Relaxed point defects in In4S3 (Pnnm)

Each is one defect in a periodic cell, named by the atoms that it adds and removes. Nearby atoms may have rearranged, and its site needn't be the most stable one. Unless it was free, the lattice is the bulk crystal's, which may come from another functional.

One In vacancy (In47S36, charge +1), loosely relaxed in r2SCAN:
83
Lattice="0 0 -11.7496 0 -12.2227 0 -15.2738 0 0" pbc="T T T"
In -14.737 -7.755 -11.739
In -12.235 -6.513 -11.747
In -2.644 -5.311 -11.748
In -6.558 -4.875 -11.744
S -6.592 -1.985 -11.746
In -4.696 -11.905 -9.895
In -1.23 -10.721 -9.789
In -7.049 -10.407 -9.836
In -12.169 -10.252 -9.801
S -1.112 -7.984 -9.83
S -11.154 -7.908 -9.788
S -4.074 -4.477 -9.819
S -9.187 -4.146 -9.793
In -3.206 -2.046 -9.769
In -8.172 -1.752 -9.806
In -10.551 -0.325 -9.808
S -6.35 -7.983 -9.696
S -14.095 -4.054 -9.704
In -14.143 -1.204 -9.683
S -3.571 -10.504 -7.903
S -13.857 -10.239 -7.855
In -4.561 -8.126 -7.923
In -8.589 -7.583 -7.863
S -8.636 -10.409 -7.85
In -14.779 -7.786 -7.849
In -12.305 -6.506 -7.844
In -2.888 -5.883 -7.823
In -6.546 -4.761 -7.765
In -0.517 -4.409 -7.843
In -10.858 -4.116 -7.844
S -1.508 -2.012 -7.843
S -6.609 -1.945 -7.831
S -11.744 -1.712 -7.829
In -4.683 -11.923 -5.877
In -1.122 -10.873 -5.929
In -7.089 -10.539 -5.863
In -12.196 -10.232 -5.878
S -6.112 -8.132 -5.854
S -1.073 -8.056 -5.881
S -11.243 -7.887 -5.875
S -4.056 -4.42 -5.875
S -14.229 -4.158 -5.886
S -9.19 -4.13 -5.878
In -3.157 -2.039 -5.876
In -8.199 -1.743 -5.879
In -14.133 -1.379 -5.88
In -10.576 -0.3 -5.86
In -6.579 -4.779 -3.978
S -8.677 -10.373 -3.927
S -13.874 -10.259 -3.904
In -14.765 -7.797 -3.927
In -8.565 -7.526 -3.874
In -12.298 -6.502 -3.918
In -2.899 -5.88 -3.93
In -0.517 -4.409 -3.93
In -10.853 -4.114 -3.909
S -6.62 -1.968 -3.924
S -1.514 -2.016 -3.906
S -11.749 -1.707 -3.898
S -3.485 -10.519 -3.839
In -4.527 -8.15 -3.804
S -14.103 -4.02 -2.062
In -14.188 -1.197 -2.068
In -7.073 -10.434 -1.956
In -12.174 -10.249 -1.955
S -6.297 -8.027 -2.03
S -11.185 -7.9 -1.963
S -9.18 -4.138 -1.962
In -3.227 -2.057 -1.987
In -4.727 -11.923 -1.894
In -1.29 -10.631 -1.905
S -1.098 -7.968 -1.934
S -4.089 -4.494 -1.925
In -8.165 -1.742 -1.944
In -10.546 -0.319 -1.935
S -3.306 -10.673 -0.039
S -8.672 -10.335 -0.009
S -13.894 -10.222 -0.006
In -8.588 -7.527 -0.021
In -0.14 -4.178 -0.005
In -10.847 -4.086 -0.004
S -1.517 -2.001 -0.007
S -11.802 -1.708 -0.002

One In vacancy (In47S36, charge +3), relaxed in r2SCAN:
83
Lattice="0 0 -11.7496 0 -12.2227 0 -15.2738 0 0" pbc="T T T"
In -14.652 -7.895 -11.747
In -6.497 -4.805 -11.739
S -6.529 -2.033 -11.747
S -11.753 -1.797 -11.747
In -4.628 -11.702 -9.919
In -7.128 -10.483 -9.921
In -1.295 -10.757 -9.772
In -12.039 -10.298 -9.778
S -0.971 -7.996 -9.812
S -4.1 -4.332 -9.82
S -9.098 -4.206 -9.76
In -3.162 -1.887 -9.772
In -8.098 -1.783 -9.801
In -10.522 -0.432 -9.831
S -14.055 -4.206 -9.677
In -14.173 -1.203 -9.717
S -11.093 -7.873 -9.583
S -6.977 -7.904 -9.366
In -9.093 -8.275 -8.005
S -3.685 -10.297 -7.883
In -12.572 -6.144 -7.918
In -2.998 -5.831 -7.868
S -6.517 -1.95 -7.851
S -1.454 -2.005 -7.855
S -8.691 -10.718 -7.845
S -13.641 -10.208 -7.769
In -4.837 -8 -7.84
In -14.737 -7.891 -7.801
In -6.467 -4.712 -7.765
In -0.582 -4.43 -7.842
In -10.735 -4.059 -7.812
S -11.707 -1.733 -7.82
In -4.552 -11.826 -5.877
In -1.101 -10.855 -5.885
In -7.035 -10.663 -5.88
In -11.92 -10.272 -5.88
S -6.462 -8.133 -5.873
S -1.049 -8.077 -5.867
S -10.495 -7.887 -5.884
S -4.042 -4.343 -5.879
S -14.276 -4.193 -5.877
S -9.081 -4.239 -5.878
In -3.095 -1.985 -5.882
In -8.073 -1.808 -5.876
In -14.124 -1.376 -5.868
In -10.477 -0.442 -5.875
S -13.632 -10.207 -3.984
In -6.47 -4.704 -3.995
S -8.696 -10.72 -3.916
S -3.675 -10.297 -3.881
In -4.834 -8.005 -3.909
In -14.733 -7.893 -3.938
In -3.003 -5.829 -3.889
In -0.592 -4.42 -3.914
In -10.718 -4.066 -3.933
S -1.471 -1.997 -3.899
S -6.514 -1.94 -3.904
S -11.693 -1.74 -3.921
In -9.092 -8.275 -3.776
In -12.574 -6.138 -3.839
S -6.98 -7.905 -2.394
S -11.088 -7.872 -2.177
S -14.06 -4.183 -2.093
In -14.17 -1.189 -2.071
In -12.031 -10.294 -1.974
S -9.085 -4.206 -1.981
In -3.179 -1.888 -1.984
In -1.269 -10.762 -1.93
S -0.97 -7.992 -1.93
S -4.118 -4.339 -1.932
In -8.09 -1.778 -1.948
In -10.519 -0.432 -1.918
In -4.624 -11.688 -1.839
In -7.132 -10.482 -1.841
S -13.671 -10.257 -0.004
S -3.417 -10.344 0
S -8.809 -10.211 -0.002
In -8.676 -7.288 -0.018
In -12.225 -6.443 -0.007
In -2.687 -5.128 -0.007
In -0.104 -4.273 -0.01
In -10.701 -4.098 0
S -1.443 -2.013 -0.008

One In vacancy (In47S36, charge -1), relaxed in r2SCAN:
83
Lattice="0 0 -11.7496 0 -12.2227 0 -15.2738 0 0" pbc="T T T"
S -8.765 -10.362 -11.743
S -13.739 -10.251 -11.746
In -14.719 -7.823 -11.746
In -12.247 -6.527 -11.747
S -6.584 -1.984 -11.748
S -11.696 -1.735 -11.745
In -4.759 -11.852 -9.786
In -1.155 -10.886 -9.807
In -7.174 -10.456 -9.846
In -12.087 -10.219 -9.78
S -6.126 -8.071 -9.796
S -1.041 -8.091 -9.8
S -11.173 -7.852 -9.754
S -4.082 -4.353 -9.796
S -9.163 -4.168 -9.786
S -14.216 -4.113 -9.792
In -3.183 -1.962 -9.794
In -8.153 -1.767 -9.782
In -14.096 -1.315 -9.789
In -10.509 -0.311 -9.81
In -4.473 -8.104 -7.854
In -8.798 -7.449 -7.935
In -6.502 -4.803 -7.851
S -3.539 -10.474 -7.834
S -13.771 -10.258 -7.83
S -8.691 -10.245 -7.833
In -14.776 -7.848 -7.822
In -12.358 -6.486 -7.837
In -2.916 -5.766 -7.838
In -0.518 -4.353 -7.842
In -10.834 -4.13 -7.83
S -6.577 -2.004 -7.828
S -1.521 -1.952 -7.831
S -11.719 -1.744 -7.829
In -4.728 -11.864 -5.875
In -1.141 -10.91 -5.867
In -7.126 -10.46 -5.874
In -12.105 -10.234 -5.874
S -6.096 -8.07 -5.87
S -1.075 -8.11 -5.866
S -11.189 -7.861 -5.874
S -4.082 -4.366 -5.872
S -14.234 -4.108 -5.878
S -9.167 -4.147 -5.873
In -3.182 -1.98 -5.873
In -8.151 -1.748 -5.874
In -14.108 -1.323 -5.874
In -10.553 -0.348 -5.875
S -3.548 -10.483 -3.913
S -13.771 -10.257 -3.915
S -8.686 -10.245 -3.91
In -4.467 -8.109 -3.889
In -14.774 -7.847 -3.915
In -12.357 -6.484 -3.909
In -2.912 -5.771 -3.913
In -6.49 -4.799 -3.913
In -0.517 -4.352 -3.912
In -10.833 -4.13 -3.918
S -6.577 -2 -3.921
S -1.521 -1.952 -3.915
S -11.72 -1.744 -3.913
In -8.779 -7.445 -3.801
In -4.765 -11.859 -1.953
In -12.085 -10.216 -1.966
S -6.128 -8.07 -1.952
S -11.168 -7.852 -1.99
S -4.081 -4.357 -1.953
S -9.163 -4.169 -1.961
S -14.218 -4.109 -1.962
In -3.186 -1.964 -1.953
In -8.153 -1.769 -1.964
In -14.096 -1.311 -1.956
In -1.158 -10.885 -1.942
In -7.175 -10.458 -1.894
S -1.045 -8.09 -1.938
In -10.512 -0.315 -1.945
S -3.559 -10.466 -0.001
In -4.482 -8.089 0
In -2.908 -5.764 -0.001
In -6.496 -4.795 -0.002
In -0.505 -4.361 0
In -10.819 -4.13 0.001
S -1.513 -1.957 -0.001

One In vacancy (In47S36, charge -3), relaxed in r2SCAN:
83
Lattice="0 0 -11.7496 0 -12.2227 0 -15.2738 0 0" pbc="T T T"
In -8.52 -7.422 -11.748
In -12.322 -6.5 -11.747
S -11.667 -1.756 -11.748
In -4.669 -11.789 -9.885
In -1.22 -10.935 -9.887
In -14.181 -1.398 -9.907
In -7.084 -10.392 -9.789
In -12.116 -10.229 -9.808
S -1.077 -8.142 -9.781
S -11.165 -7.869 -9.8
S -14.227 -4.125 -9.816
S -9.147 -4.143 -9.776
In -3.227 -1.981 -9.791
In -8.142 -1.735 -9.805
In -10.54 -0.328 -9.787
S -6.298 -7.967 -9.701
S -4.145 -4.34 -9.728
In -4.522 -8.059 -7.919
In -14.753 -7.853 -7.857
In -8.49 -7.357 -7.854
In -12.315 -6.505 -7.852
In -2.902 -5.761 -7.884
In -0.487 -4.371 -7.866
S -1.5 -1.967 -7.85
S -3.571 -10.433 -7.842
S -13.768 -10.273 -7.841
S -8.698 -10.269 -7.831
In -6.365 -4.696 -7.81
In -10.845 -4.119 -7.848
S -6.601 -1.941 -7.818
S -11.737 -1.728 -7.841
In -4.723 -11.84 -5.874
In -1.189 -10.847 -5.879
In -7.154 -10.5 -5.873
In -12.113 -10.212 -5.882
S -6.105 -8.102 -5.875
S -1.03 -8.081 -5.873
S -11.227 -7.855 -5.876
S -4.023 -4.335 -5.88
S -14.221 -4.127 -5.884
S -9.222 -4.11 -5.876
In -3.129 -1.944 -5.876
In -8.192 -1.741 -5.874
In -14.148 -1.323 -5.874
In -10.567 -0.322 -5.879
S -3.573 -10.427 -3.915
S -13.754 -10.272 -3.914
S -8.702 -10.272 -3.916
In -14.751 -7.857 -3.894
In -8.485 -7.353 -3.907
In -12.319 -6.503 -3.901
In -2.902 -5.755 -3.875
In -6.354 -4.698 -3.932
In -0.484 -4.368 -3.895
In -10.855 -4.112 -3.905
S -1.494 -1.963 -3.908
S -6.597 -1.948 -3.936
S -11.739 -1.718 -3.906
In -4.526 -8.055 -3.828
In -7.085 -10.392 -1.963
S -1.074 -8.159 -1.97
S -6.3 -7.968 -2.045
S -11.165 -7.86 -1.956
S -4.141 -4.325 -2.037
S -14.221 -4.116 -1.952
S -9.156 -4.143 -1.978
In -3.222 -1.968 -1.969
In -8.141 -1.739 -1.952
In -10.535 -0.325 -1.964
In -4.668 -11.781 -1.864
In -1.222 -10.952 -1.867
In -12.107 -10.222 -1.946
In -14.18 -1.392 -1.837
S -3.469 -10.461 -0.001
S -13.774 -10.185 -0.004
S -8.68 -10.235 0
In -14.827 -7.727 -0.003
In -3.237 -6.509 -0.015
In -6.285 -4.846 -0.01
In -0.701 -4.655 -0.01
In -10.791 -4.149 0
S -1.581 -2.112 -0.004
S -6.571 -1.989 -0.003

One In vacancy (In47S36, charge +4, atomic moments summing to 0.7 μB), relaxed in r2SCAN:
83
Lattice="0 0 -11.7496 0 -12.2227 0 -15.2738 0 0" pbc="T T T"
S -8.789 -10.225 -11.747
In -14.63 -7.88 -11.747
In -6.519 -4.769 -11.743
S -6.536 -1.992 -11.743
S -11.789 -1.769 -11.748
In -4.645 -11.765 -9.911
In -7.114 -10.456 -9.912
In -1.286 -10.693 -9.755
In -12.057 -10.291 -9.776
S -0.96 -7.993 -9.806
S -4.11 -4.37 -9.821
S -9.102 -4.191 -9.763
In -3.176 -1.938 -9.776
In -8.113 -1.769 -9.799
In -10.532 -0.415 -9.831
S -14.059 -4.199 -9.678
In -14.184 -1.231 -9.71
S -11.095 -7.875 -9.583
S -6.973 -7.887 -9.355
In -9.094 -8.286 -8.004
S -3.664 -10.329 -7.916
In -12.57 -6.128 -7.924
In -2.983 -5.848 -7.866
S -1.463 -2.003 -7.864
S -8.664 -10.73 -7.84
S -13.651 -10.2 -7.763
In -4.821 -8.012 -7.843
In -14.729 -7.881 -7.779
In -6.463 -4.682 -7.785
In -0.581 -4.427 -7.843
In -10.735 -4.042 -7.811
S -6.524 -1.913 -7.845
S -11.728 -1.721 -7.83
In -4.527 -11.843 -5.886
In -1.076 -10.872 -5.873
In -7.007 -10.648 -5.88
In -11.923 -10.257 -5.877
S -6.436 -8.131 -5.867
S -1.061 -8.078 -5.865
S -10.491 -7.888 -5.882
S -4.045 -4.365 -5.884
S -14.279 -4.186 -5.877
S -9.081 -4.232 -5.876
In -3.093 -2.01 -5.884
In -8.094 -1.801 -5.877
In -14.125 -1.38 -5.872
In -10.5 -0.434 -5.872
S -13.649 -10.202 -3.986
In -14.725 -7.88 -3.956
In -6.481 -4.677 -3.985
S -8.66 -10.729 -3.918
S -3.662 -10.331 -3.851
In -4.817 -8.017 -3.898
In -3 -5.84 -3.89
In -0.594 -4.421 -3.918
In -10.718 -4.05 -3.931
S -1.475 -2 -3.894
S -6.53 -1.904 -3.904
S -11.71 -1.728 -3.906
In -9.086 -8.283 -3.78
In -12.567 -6.125 -3.831
S -6.975 -7.892 -2.397
S -11.087 -7.873 -2.177
S -14.064 -4.175 -2.092
In -14.19 -1.225 -2.088
In -1.281 -10.689 -1.973
In -12.048 -10.281 -1.974
S -9.088 -4.193 -1.976
In -3.187 -1.935 -1.983
In -4.65 -11.761 -1.857
S -0.965 -7.99 -1.934
S -4.133 -4.368 -1.932
In -8.106 -1.765 -1.944
In -10.526 -0.412 -1.914
In -7.117 -10.46 -1.838
S -3.313 -10.475 -0.007
S -13.702 -10.253 -0.004
In -8.672 -7.287 -0.017
In -12.188 -6.444 -0.009
In -2.699 -5.146 -0.011
In -0.108 -4.289 -0.01
In -10.712 -4.068 0.001
S -1.45 -2.033 -0.007

One In vacancy (In47S36, charge -2, atomic moments summing to 0.6 μB), relaxed in r2SCAN:
83
Lattice="0 0 -11.7496 0 -12.2227 0 -15.2738 0 0" pbc="T T T"
S -13.767 -10.254 -11.748
In -8.477 -7.439 -11.744
In -12.291 -6.524 -11.743
S -6.564 -1.992 -11.748
S -11.705 -1.765 -11.747
In -4.703 -11.809 -9.887
In -1.311 -10.862 -9.888
In -7.1 -10.418 -9.799
In -12.11 -10.238 -9.792
S -1.07 -8.064 -9.804
S -11.161 -7.883 -9.79
S -4.093 -4.364 -9.768
S -9.141 -4.157 -9.781
S -14.231 -4.108 -9.795
In -3.227 -1.972 -9.774
In -8.139 -1.747 -9.798
In -14.157 -1.3 -9.8
In -10.543 -0.348 -9.79
S -6.304 -7.999 -9.709
In -4.537 -8.091 -7.929
In -14.758 -7.848 -7.856
In -8.486 -7.427 -7.864
In -2.915 -5.803 -7.856
S -3.583 -10.452 -7.85
S -13.793 -10.276 -7.847
S -8.71 -10.306 -7.834
In -12.308 -6.526 -7.839
In -6.423 -4.728 -7.804
In -0.528 -4.386 -7.844
In -10.826 -4.145 -7.838
S -6.588 -1.969 -7.822
S -1.519 -1.98 -7.835
S -11.73 -1.752 -7.832
In -4.736 -11.855 -5.874
In -1.207 -10.844 -5.887
In -7.167 -10.527 -5.879
In -12.157 -10.234 -5.878
S -6.11 -8.125 -5.88
S -1.044 -8.072 -5.874
S -11.235 -7.883 -5.874
S -4.043 -4.358 -5.88
S -14.238 -4.141 -5.886
S -9.18 -4.123 -5.876
In -3.168 -1.96 -5.876
In -8.174 -1.735 -5.873
In -14.143 -1.345 -5.882
In -10.563 -0.319 -5.88
In -6.421 -4.725 -3.967
S -3.583 -10.45 -3.913
S -13.791 -10.273 -3.906
S -8.708 -10.307 -3.92
In -14.758 -7.845 -3.896
In -8.488 -7.429 -3.866
In -12.311 -6.522 -3.91
In -2.91 -5.801 -3.903
In -0.524 -4.383 -3.919
In -10.823 -4.143 -3.913
S -6.583 -1.966 -3.93
S -1.519 -1.979 -3.919
S -11.729 -1.749 -3.909
In -4.536 -8.086 -3.833
S -6.303 -8 -2.054
In -7.099 -10.418 -1.959
In -12.109 -10.244 -1.958
S -11.169 -7.882 -1.959
S -4.1 -4.361 -1.991
S -9.139 -4.16 -1.97
S -14.228 -4.113 -1.972
In -3.231 -1.972 -1.981
In -14.159 -1.304 -1.951
In -10.535 -0.35 -1.963
In -4.705 -11.809 -1.862
In -1.311 -10.862 -1.869
S -1.066 -8.06 -1.942
In -8.132 -1.751 -1.949
S -3.523 -10.463 -0.005
S -8.694 -10.253 -0.003
In -14.752 -7.826 0.001
In -2.924 -5.92 -0.01
In -6.327 -4.848 -0.005
In -0.508 -4.369 -0.009
In -10.791 -4.153 -0.001
S -1.558 -2.012 -0.004

One S vacancy (In48S35, charge +2), relaxed in r2SCAN:
83
Lattice="0 0 -11.7496 0 -12.2227 0 -15.2738 0 0" pbc="T T T"
In -14.776 -7.85 -11.747
In -8.863 -7.465 -11.748
In -5.027 -7.315 -11.748
In -12.374 -6.459 -11.747
In -0.95 -10.935 -9.758
In -7.184 -10.516 -9.811
In -12.096 -10.207 -9.78
S -1.083 -8.105 -9.809
S -11.186 -7.839 -9.777
S -4.041 -4.341 -9.798
S -9.116 -4.195 -9.809
S -14.159 -4.108 -9.779
In -3.086 -1.996 -9.793
In -8.214 -1.788 -9.782
In -10.565 -0.327 -9.789
S -6.221 -8.128 -9.704
In -14.034 -1.341 -9.741
In -5.022 -0.013 -9.438
S -3.587 -10.551 -7.898
S -13.833 -10.235 -7.873
In -4.417 -8.147 -7.852
In -2.884 -5.788 -7.857
S -6.509 -1.914 -7.899
S -8.716 -10.259 -7.824
In -14.808 -7.8 -7.842
In -8.802 -7.469 -7.784
In -12.374 -6.439 -7.809
In -6.461 -4.818 -7.81
In -0.491 -4.363 -7.837
In -10.744 -4.146 -7.803
S -1.47 -1.95 -7.823
S -11.673 -1.762 -7.826
In -4.689 -11.85 -5.884
In -1.157 -10.889 -5.875
In -7.12 -10.476 -5.879
In -12.19 -10.254 -5.873
S -6.058 -8.095 -5.876
S -1.087 -8.076 -5.867
S -11.248 -7.892 -5.871
S -4.059 -4.39 -5.882
S -14.196 -4.127 -5.882
S -9.038 -4.047 -5.875
In -3.169 -1.999 -5.88
In -8.07 -1.604 -5.882
In -14.096 -1.343 -5.872
In -10.557 -0.326 -5.878
In -8.796 -7.464 -3.957
In -6.456 -4.812 -3.956
S -3.592 -10.555 -3.867
S -13.835 -10.239 -3.873
S -8.711 -10.249 -3.931
In -4.416 -8.149 -3.904
In -14.805 -7.798 -3.898
In -12.369 -6.446 -3.928
In -2.885 -5.789 -3.913
In -0.496 -4.357 -3.928
In -10.739 -4.155 -3.946
S -6.51 -1.904 -3.861
S -1.474 -1.944 -3.936
S -11.664 -1.771 -3.921
In -5.025 -0.02 -2.318
In -0.962 -10.926 -1.993
In -12.099 -10.211 -1.967
S -6.211 -8.132 -2.046
S -11.184 -7.846 -1.966
S -4.039 -4.337 -1.959
S -14.168 -4.1 -1.987
In -3.086 -1.99 -1.963
In -8.212 -1.78 -1.972
In -14.027 -1.336 -2.018
In -10.565 -0.327 -1.968
In -7.18 -10.514 -1.943
S -1.085 -8.098 -1.934
S -9.102 -4.192 -1.942
S -8.741 -10.282 -0.003
S -13.748 -10.249 0.001
In -2.777 -5.687 -0.004
In -6.405 -4.628 -0.034
In -0.398 -4.296 -0.004
In -10.813 -4.134 -0.005
S -6.606 -2.043 -0.003
S -1.469 -1.917 -0.005
S -11.709 -1.746 -0.001

One S vacancy (In48S35, charge -2), relaxed in r2SCAN:
83
Lattice="0 0 -11.7496 0 -12.2227 0 -15.2738 0 0" pbc="T T T"
S -13.768 -10.28 -11.735
In -4.391 -8.087 -11.741
In -14.758 -7.87 -11.739
In -12.327 -6.508 -11.747
In -2.877 -5.734 -11.748
In -6.395 -4.828 -11.718
In -0.476 -4.342 -11.746
In -10.81 -4.153 -11.74
S -6.541 -2.033 -11.742
S -11.744 -1.788 -11.738
In -7.653 -10.396 -10.11
In -5.032 -11.778 -9.802
In -1.342 -10.907 -9.817
In -12.098 -10.268 -9.79
S -6.057 -8.13 -9.801
S -1.056 -8.108 -9.784
S -11.179 -7.893 -9.791
S -4.024 -4.32 -9.793
S -9.14 -4.154 -9.798
S -14.181 -4.117 -9.785
In -3.19 -1.83 -9.8
In -8.115 -1.731 -9.796
In -14.217 -1.295 -9.775
In -10.554 -0.39 -9.802
In -8.761 -7.58 -7.903
In -6.433 -4.807 -7.854
S -3.561 -10.469 -7.839
S -13.734 -10.27 -7.824
In -4.445 -8.092 -7.847
In -14.737 -7.872 -7.847
In -12.344 -6.458 -7.85
In -2.895 -5.746 -7.842
In -0.476 -4.37 -7.829
In -10.789 -4.121 -7.837
S -6.572 -2.008 -7.825
S -1.439 -1.954 -7.827
S -11.662 -1.729 -7.835
S -8.806 -10.335 -7.683
In -4.718 -11.867 -5.883
In -1.209 -10.865 -5.909
In -7.132 -10.502 -5.853
In -12.078 -10.22 -5.86
S -6.095 -8.09 -5.872
S -1.013 -8.092 -5.872
S -11.196 -7.829 -5.866
S -4.044 -4.323 -5.879
S -9.145 -4.179 -5.865
S -14.158 -4.129 -5.885
In -3.108 -1.948 -5.875
In -8.14 -1.783 -5.86
In -10.451 -0.258 -5.892
In -14.181 -1.294 -5.846
S -3.497 -10.47 -3.959
S -8.76 -10.285 -3.98
In -4.367 -8.091 -3.961
S -13.745 -10.265 -3.905
In -14.742 -7.865 -3.897
In -8.731 -7.535 -3.893
In -12.347 -6.455 -3.901
In -2.869 -5.736 -3.938
In -6.439 -4.813 -3.854
In -0.456 -4.362 -3.924
In -10.789 -4.12 -3.889
S -6.579 -2 -3.894
S -1.436 -1.952 -3.927
S -11.653 -1.731 -3.891
In -4.961 -11.773 -1.997
S -1.052 -8.091 -1.951
S -5.964 -8.031 -2.005
S -11.192 -7.897 -1.95
S -4.02 -4.349 -1.962
S -14.177 -4.111 -1.961
In -3.192 -1.862 -1.957
In -14.214 -1.297 -1.981
In -1.296 -10.893 -1.937
In -12.109 -10.269 -1.938
S -9.137 -4.156 -1.933
In -8.123 -1.724 -1.923
In -10.566 -0.397 -1.931
In -7.477 -10.296 -1.668
In -8.59 -7.813 -0.054
S -3.565 -10.47 -0.008
S -1.428 -1.935 -0.003

One S vacancy (In48S35, charge -4), relaxed in r2SCAN:
83
Lattice="0 0 -11.7496 0 -12.2227 0 -15.2738 0 0" pbc="T T T"
S -13.758 -10.262 -11.742
S -8.8 -10.149 -11.745
In -14.794 -7.863 -11.747
In -12.455 -6.375 -11.733
In -2.731 -5.637 -11.726
In -0.502 -3.696 -11.72
S -11.658 -1.755 -11.743
In -2.775 -2.127 -10.171
In -14.177 -1.516 -9.973
In -1.449 -10.934 -9.908
In -4.758 -12.165 -9.759
In -7.131 -10.536 -9.82
In -12.096 -10.232 -9.8
S -6.167 -8.084 -9.784
S -1.082 -8.136 -9.79
S -11.225 -7.838 -9.788
S -4.195 -4.388 -9.752
S -9.106 -4.12 -9.786
In -8.092 -1.689 -9.814
In -10.526 -0.336 -9.785
S -14.073 -4.351 -9.715
S -13.765 -10.292 -7.852
In -2.942 -5.725 -7.863
In -0.481 -4.394 -7.851
S -11.683 -1.747 -7.876
S -3.602 -10.445 -7.83
S -8.75 -10.243 -7.816
In -4.503 -8.069 -7.838
In -14.762 -7.904 -7.849
In -8.854 -7.474 -7.832
In -12.419 -6.408 -7.842
In -6.49 -4.789 -7.834
In -10.793 -4.122 -7.85
S -6.57 -1.983 -7.821
S -1.39 -1.969 -7.783
In -4.731 -11.883 -5.868
In -1.307 -10.824 -5.888
In -7.171 -10.494 -5.87
In -12.121 -10.24 -5.876
S -6.175 -8.081 -5.877
S -1.062 -8.081 -5.883
S -11.242 -7.861 -5.86
S -4.033 -4.317 -5.862
S -14.175 -4.209 -5.893
S -9.151 -4.142 -5.886
In -3.061 -1.95 -5.862
In -8.18 -1.732 -5.889
In -14.39 -1.275 -5.889
In -10.609 -0.371 -5.878
S -3.566 -10.383 -3.968
S -1.31 -1.943 -4.01
S -13.787 -10.29 -3.907
S -8.765 -10.234 -3.937
In -4.503 -8.022 -3.921
In -14.772 -7.902 -3.911
In -8.861 -7.46 -3.91
In -12.465 -6.357 -3.867
In -0.453 -4.387 -3.918
In -10.806 -4.103 -3.923
S -6.592 -1.995 -3.947
S -11.727 -1.738 -3.894
In -2.921 -5.689 -3.85
In -6.399 -4.769 -3.826
In -4.731 -12.135 -2.043
In -12.117 -10.218 -1.954
S -6.168 -8.101 -1.979
S -1.082 -8.112 -1.95
S -11.255 -7.822 -1.961
S -14.067 -4.361 -2.037
S -4.065 -4.278 -1.968
S -9.122 -4.095 -1.977
In -8.104 -1.663 -1.953
In -10.554 -0.326 -1.984
In -1.439 -10.908 -1.91
In -7.149 -10.557 -1.932
In -14.235 -1.528 -1.797
In -2.635 -1.972 -1.543
S -3.685 -10.457 -0.01
In -4.438 -7.998 -0.012
In -8.808 -7.422 -0.003
In -6.301 -4.835 -0.035
In -10.745 -4.139 -0.006
S -6.515 -2.004 -0.011

One S vacancy (In48S35, charge -1, atomic moments summing to 0.6 μB), relaxed in r2SCAN:
83
Lattice="0 0 -11.7496 0 -12.2227 0 -15.2738 0 0" pbc="T T T"
S -13.76 -10.277 -11.74
In -4.428 -8.086 -11.742
In -14.749 -7.871 -11.743
In -12.315 -6.52 -11.741
In -6.372 -4.758 -11.728
In -0.474 -4.363 -11.745
In -10.835 -4.14 -11.746
S -6.546 -2.023 -11.748
S -11.768 -1.782 -11.745
In -7.428 -10.433 -10.162
In -4.92 -11.831 -9.791
In -1.298 -10.886 -9.815
In -12.084 -10.259 -9.797
S -6.118 -8.111 -9.809
S -1.046 -8.096 -9.782
S -11.138 -7.89 -9.801
S -4.044 -4.339 -9.799
S -9.137 -4.158 -9.817
S -14.197 -4.124 -9.779
In -3.177 -1.891 -9.801
In -8.132 -1.728 -9.806
In -14.215 -1.302 -9.761
In -10.569 -0.396 -9.809
In -8.754 -7.524 -7.852
S -3.586 -10.466 -7.832
S -13.727 -10.272 -7.833
S -8.713 -10.273 -7.845
In -4.489 -8.096 -7.835
In -14.729 -7.875 -7.842
In -12.332 -6.469 -7.85
In -2.912 -5.765 -7.831
In -6.456 -4.788 -7.834
In -0.501 -4.374 -7.832
In -10.768 -4.138 -7.839
S -6.574 -1.984 -7.845
S -1.484 -1.966 -7.819
S -11.666 -1.748 -7.84
In -4.753 -11.868 -5.873
In -1.215 -10.875 -5.901
In -7.173 -10.501 -5.866
In -12.067 -10.227 -5.875
S -6.135 -8.086 -5.864
S -1.014 -8.092 -5.873
S -11.176 -7.849 -5.87
S -4.073 -4.347 -5.87
S -14.192 -4.137 -5.883
S -9.127 -4.147 -5.868
In -3.157 -1.962 -5.866
In -8.129 -1.739 -5.871
In -14.164 -1.31 -5.852
In -10.5 -0.311 -5.892
S -3.549 -10.467 -3.94
S -13.722 -10.27 -3.913
S -8.717 -10.257 -3.888
In -4.451 -8.098 -3.925
In -14.733 -7.876 -3.904
In -8.744 -7.512 -3.917
In -12.338 -6.466 -3.898
In -2.899 -5.765 -3.917
In -6.466 -4.803 -3.886
In -0.486 -4.384 -3.921
In -10.786 -4.13 -3.905
S -6.582 -1.987 -3.898
S -1.47 -1.975 -3.927
S -11.663 -1.735 -3.907
In -4.894 -11.821 -1.979
S -6.083 -8.083 -1.954
S -1.042 -8.097 -1.956
S -14.194 -4.126 -1.968
In -3.176 -1.9 -1.953
In -14.205 -1.31 -1.984
In -1.273 -10.891 -1.937
In -12.092 -10.255 -1.941
S -11.156 -7.886 -1.948
S -4.04 -4.35 -1.948
S -9.147 -4.157 -1.935
In -8.135 -1.73 -1.934
In -10.571 -0.394 -1.934
In -7.387 -10.406 -1.603
S -3.557 -10.459 -0.001
In -8.526 -7.419 -0.035
In -2.875 -5.755 -0.001
S -1.448 -1.956 0.001
